Relaxed surfaces of Hf3Cu4Ge2 (P-62m)

Miller indices refer to the conventional cell with roughly a = 6.3 Å, c = 4.0 Å. A slab's termination, or an adsorbate's site, needn't be the most stable one. Unless it was free, the lattice is the bulk crystal's, which may come from another functional.

A (10-11) slab (24 Cu, 12 Ge and 18 Hf atoms), relaxed in r2SCAN:
54
Lattice="6.3381 0 0 0 13.5618 0 0 0 24.6686" pbc="T T F"
Cu 4.785 1.557 7.819
Hf 5.135 4.307 8.1
Hf 1.974 11.091 8.119
Ge 3.214 13.37 8.333
Ge 0.116 6.604 8.387
Cu 0.794 0.304 8.542
Cu 4.033 7.06 8.584
Cu 3.175 9.187 9.148
Hf 2.619 2.406 9.167
Cu 0.077 2.458 9.208
Hf 5.762 9.151 9.205
Ge 3.062 5.037 9.544
Ge 6.208 11.804 9.496
Cu 0.728 4.694 9.989
Cu 3.884 11.448 9.963
Hf 5.001 0.565 10.43
Hf 1.825 7.349 10.415
Cu 1.615 10.321 10.727
Cu 4.795 3.565 10.774
Hf 1.85 13.3 10.943
Hf 5.023 6.514 10.989
Cu 0.746 2.486 11.582
Cu 3.92 9.259 11.561
Ge 3.153 2.045 11.822
Ge 6.319 8.816 11.831
Hf 2.611 4.682 12.345
Hf 5.78 11.45 12.324
Cu 3.135 11.455 12.308
Cu 6.304 4.677 12.361
Ge 6.322 0.525 12.846
Ge 3.15 7.316 12.838
Cu 3.915 0.084 13.087
Cu 0.751 6.873 13.108
Hf 5.019 2.832 13.725
Hf 1.854 9.618 13.68
Cu 4.784 5.811 13.941
Cu 1.626 12.567 13.895
Hf 1.832 2.005 14.238
Hf 4.994 8.783 14.254
Cu 0.715 4.683 14.706
Cu 3.897 11.438 14.68
Ge 6.232 11.095 15.125
Ge 3.039 4.327 15.172
Cu 3.246 0.112 15.46
Hf 5.788 0.164 15.502
Cu 0.006 6.945 15.52
Hf 2.593 6.981 15.464
Cu 3.963 2.266 16.127
Cu 0.864 9.072 16.085
Ge 0.045 2.762 16.336
Ge 3.285 9.528 16.281
Hf 5.143 5.041 16.55
Hf 1.966 11.824 16.568
Cu 1.616 1.013 16.849

A (10-11) slab with CO added as an adsorbate (1 C, 24 Cu, 12 Ge, 18 Hf and 1 O atoms), relaxed in r2SCAN with the first 35 atoms held:
56
Lattice="6.3381 0 0 0 13.5618 0 0 0 24.6686" pbc="T T F"
Cu 4.785 1.557 6.569
Hf 5.135 4.307 6.85
Hf 1.974 11.091 6.869
Ge 0.116 6.604 7.137
Ge 3.214 13.37 7.083
Cu 0.794 0.304 7.292
Cu 4.033 7.06 7.334
Hf 2.619 2.406 7.917
Cu 3.175 9.187 7.898
Cu 0.077 2.458 7.958
Hf 5.762 9.151 7.955
Ge 6.208 11.804 8.246
Ge 3.062 5.037 8.294
Cu 0.728 4.694 8.739
Cu 3.884 11.448 8.713
Hf 5.001 0.565 9.18
Hf 1.825 7.349 9.165
Cu 4.795 3.565 9.524
Cu 1.615 10.321 9.477
Hf 5.023 6.514 9.739
Hf 1.85 13.3 9.693
Cu 0.746 2.486 10.332
Cu 3.92 9.259 10.311
Ge 3.153 2.045 10.572
Ge 6.319 8.816 10.581
Hf 2.611 4.682 11.095
Cu 6.304 4.677 11.111
Hf 5.78 11.45 11.074
Cu 3.135 11.455 11.058
Ge 6.322 0.525 11.596
Ge 3.15 7.316 11.588
Cu 3.915 0.084 11.837
Cu 0.751 6.873 11.858
Hf 1.854 9.618 12.43
Hf 5.019 2.832 12.475
Cu 1.625 12.569 12.637
Cu 4.778 5.802 12.694
Hf 1.825 2 12.987
Hf 4.994 8.792 13
Cu 3.892 11.46 13.415
Cu 0.7 4.684 13.471
Ge 3.039 4.298 13.849
Ge 6.225 11.109 13.877
Cu 3.244 0.124 14.215
Cu 0.008 6.938 14.246
Hf 5.785 0.185 14.252
Hf 2.639 6.961 14.321
Cu 0.86 9.081 14.818
Cu 3.951 2.282 14.887
Ge 0.013 2.796 15.046
Ge 3.295 9.575 15.029
Hf 1.97 11.838 15.312
Hf 5.014 5.117 15.417
Cu 1.609 1.071 15.582
C 3.464 6.564 16.225
O 4.149 6.074 17.133

A (10-11) slab with CO added as an adsorbate (1 C, 24 Cu, 12 Ge, 18 Hf and 1 O atoms), relaxed in r2SCAN with the first 35 atoms held:
56
Lattice="6.3381 0 0 0 13.5618 0 0 0 24.6686" pbc="T T F"
Cu 4.785 1.557 6.569
Hf 5.135 4.307 6.85
Hf 1.974 11.091 6.869
Ge 0.116 6.604 7.137
Ge 3.214 13.37 7.083
Cu 0.794 0.304 7.292
Cu 4.033 7.06 7.334
Hf 2.619 2.406 7.917
Cu 3.175 9.187 7.898
Cu 0.077 2.458 7.958
Hf 5.762 9.151 7.955
Ge 6.208 11.804 8.246
Ge 3.062 5.037 8.294
Cu 0.728 4.694 8.739
Cu 3.884 11.448 8.713
Hf 5.001 0.565 9.18
Hf 1.825 7.349 9.165
Cu 4.795 3.565 9.524
Cu 1.615 10.321 9.477
Hf 5.023 6.514 9.739
Hf 1.85 13.3 9.693
Cu 0.746 2.486 10.332
Cu 3.92 9.259 10.311
Ge 3.153 2.045 10.572
Ge 6.319 8.816 10.581
Hf 2.611 4.682 11.095
Cu 6.304 4.677 11.111
Hf 5.78 11.45 11.074
Cu 3.135 11.455 11.058
Ge 6.322 0.525 11.596
Ge 3.15 7.316 11.588
Cu 3.915 0.084 11.837
Cu 0.751 6.873 11.858
Hf 1.854 9.618 12.43
Hf 5.019 2.832 12.475
Cu 4.782 5.77 12.644
Cu 1.616 12.576 12.653
Hf 1.823 1.998 12.983
Hf 4.945 8.749 13.1
Cu 3.887 11.5 13.389
Cu 0.728 4.66 13.484
Ge 3.055 4.295 13.863
Ge 6.209 11.097 13.873
Cu 3.24 0.132 14.209
Hf 5.784 0.17 14.252
Cu 0.172 6.899 14.253
Hf 2.65 6.957 14.266
C 4.767 7.316 14.799
Cu 0.877 9.103 14.824
Cu 3.974 2.274 14.895
Ge 3.215 9.749 14.994
Ge 0.048 2.759 15.096
Hf 5.083 5.047 15.323
Hf 1.883 11.938 15.374
Cu 1.629 1.07 15.607
O 4.045 6.795 15.893

A (10-11) slab with CO added as an adsorbate (1 C, 24 Cu, 12 Ge, 18 Hf and 1 O atoms), relaxed in r2SCAN with the first 35 atoms held:
56
Lattice="6.3381 0 0 0 13.5618 0 0 0 24.6686" pbc="T T F"
Cu 4.785 1.557 6.569
Hf 5.135 4.307 6.85
Hf 1.974 11.091 6.869
Ge 0.116 6.604 7.137
Ge 3.214 13.37 7.083
Cu 0.794 0.304 7.292
Cu 4.033 7.06 7.334
Hf 2.619 2.406 7.917
Cu 3.175 9.187 7.898
Cu 0.077 2.458 7.958
Hf 5.762 9.151 7.955
Ge 6.208 11.804 8.246
Ge 3.062 5.037 8.294
Cu 0.728 4.694 8.739
Cu 3.884 11.448 8.713
Hf 5.001 0.565 9.18
Hf 1.825 7.349 9.165
Cu 4.795 3.565 9.524
Cu 1.615 10.321 9.477
Hf 5.023 6.514 9.739
Hf 1.85 13.3 9.693
Cu 0.746 2.486 10.332
Cu 3.92 9.259 10.311
Ge 3.153 2.045 10.572
Ge 6.319 8.816 10.581
Hf 2.611 4.682 11.095
Cu 6.304 4.677 11.111
Hf 5.78 11.45 11.074
Cu 3.135 11.455 11.058
Ge 6.322 0.525 11.596
Ge 3.15 7.316 11.588
Cu 3.915 0.084 11.837
Cu 0.751 6.873 11.858
Hf 1.854 9.618 12.43
Hf 5.019 2.832 12.475
Cu 1.63 12.566 12.646
Cu 4.755 5.81 12.69
Hf 1.839 2.018 12.997
Hf 4.954 8.84 12.969
Cu 0.751 4.656 13.439
Cu 3.9 11.452 13.433
Ge 3.118 4.329 13.932
Ge 6.237 11.108 13.881
Cu 6.289 7.004 14.143
Cu 3.255 0.124 14.216
Hf 5.794 0.178 14.246
Hf 2.54 6.929 14.358
Cu 0.855 9.104 14.845
Cu 3.972 2.276 14.901
Ge 0.032 2.756 15.044
Ge 3.284 9.534 15.037
Hf 1.982 11.835 15.316
Hf 5.302 5.114 15.439
Cu 1.638 1.055 15.59
C 1 6.424 15.805
O 0.331 5.921 16.784
